Relaxed structures: MgS0.25Se0.625Te0.125/Hg0.5625Cd0.4375S on InP(001)

Each layer is strained to the substrate's lattice, and an alloy is one quasirandom cell.

A superlattice of the two layers (Cd11Hg13Mg24S31Se13Te4), relaxed in r2SCAN:
96
Lattice="8.3226 0 0 0 8.3226 0 0 0 35.5922" pbc="T T T"
Mg 4.28 4.139 0.642
Mg 8.205 4.164 0.663
Mg 4.172 0.048 0.861
Mg 8.311 0.003 0.879
S 6.232 0.045 2.243
S 2.089 0.052 2.215
Te 2.09 4.112 2.231
Se 6.233 4.117 2.269
Mg 6.136 6.319 3.587
Mg 2.195 6.42 3.658
Mg 2.014 1.903 3.836
Mg 6.3 1.997 3.765
Se 4.167 2.035 5.233
S 8.31 2.03 5.242
Se 4.178 6.289 5.24
Te 8.312 6.282 5.232
Mg 0.002 3.993 6.72
Mg 4.154 4.156 6.677
Mg 4.105 0.009 6.782
Mg 0.057 0.159 6.825
S 2.09 0.029 8.212
Se 6.232 0.023 8.197
Se 2.088 4.143 8.213
Se 6.23 4.143 8.206
Mg 2.072 6.318 9.622
Mg 2.092 2.017 9.658
Mg 6.233 2.062 9.694
Mg 6.246 6.267 9.663
Se 0.003 2.017 11.154
Se 4.158 2.029 11.151
Se 0.002 6.309 11.151
Se 4.156 6.317 11.153
Mg 4.244 4.159 12.519
Mg 8.237 4.164 12.526
Mg 4.16 0.038 12.748
Mg 8.321 0.001 12.761
S 2.087 0.046 14.124
S 6.232 0.034 14.114
Se 6.236 4.119 14.11
Te 2.083 4.12 14.165
Mg 6.123 6.302 15.449
Mg 6.304 2.007 15.629
Mg 2.223 6.432 15.583
Mg 1.996 1.891 15.763
Se 4.182 2.049 17.086
S 8.277 2.015 17.094
Se 4.21 6.263 17.13
Te 8.299 6.28 17.105
Hg 8.319 4.038 18.712
Cd 4.161 4.131 18.707
Hg 4.194 0.026 18.799
Hg 8.282 0.091 18.839
S 2.096 4.139 20.204
S 6.22 4.12 20.22
S 2.088 0.021 20.273
S 6.226 0.023 20.344
Cd 2.069 6.223 21.681
Cd 6.25 6.195 21.697
Hg 2.109 2.102 21.766
Cd 6.228 2.112 21.772
S 8.316 2.099 23.219
S 0.003 6.209 23.168
S 4.155 6.207 23.156
S 4.179 2.098 23.26
Cd 4.167 4.187 24.7
Cd 8.319 4.17 24.691
Hg 4.171 8.277 24.665
Hg 8.316 8.3 24.657
S 2.079 4.164 26.136
S 6.245 4.189 26.159
S 2.08 8.312 26.156
S 6.245 8.305 26.182
Hg 2.083 2.083 27.628
Hg 6.238 2.092 27.639
Hg 2.086 6.23 27.645
Cd 6.24 6.239 27.662
S 0.006 2.102 29.133
S 4.154 2.108 29.142
S 4.169 6.207 29.135
S 8.319 6.223 29.121
Cd 4.151 4.16 30.647
Hg 0.033 8.318 30.58
Hg 4.132 8.317 30.58
Hg 0.003 4.168 30.657
S 6.245 8.311 32.033
S 6.222 4.177 32.133
S 2.08 8.305 32.109
S 2.093 4.187 32.15
Cd 6.259 2.034 33.502
Hg 2.063 2.069 33.608
Cd 2.086 6.262 33.634
Cd 6.235 6.296 33.554
S 4.215 2.03 35.013
S 8.269 2.025 35.057
S 4.191 6.31 35.083
S 8.291 6.302 35.063
